Relaxed structures: LaScO3/Ba0.5Pb0.5TiO3 on Ba0.5Pb0.5TiO3(001)

Each layer is strained to the substrate's lattice, and an alloy is one ordered cell. In a superlattice, the layers' middles were held while the interfaces relaxed.

Bulk LaScO3, strained in its (001) plane, started from a⁻a⁻c⁻ tilts (LaScO3), relaxed in r2SCAN:
{"group": "C2/c", "cell": {"a": 9.876, "b": 5.606, "c": 5.606, "beta": 123.5}, "sites": [["La", "4e", 0, 0.2524, 0.75], ["O", "4e", 0, 0.325, 0.25], ["O", "8f", 0.2132, 0.0572, 0.1566], ["Sc", "4d", 0.25, 0.25, 0.5]]}
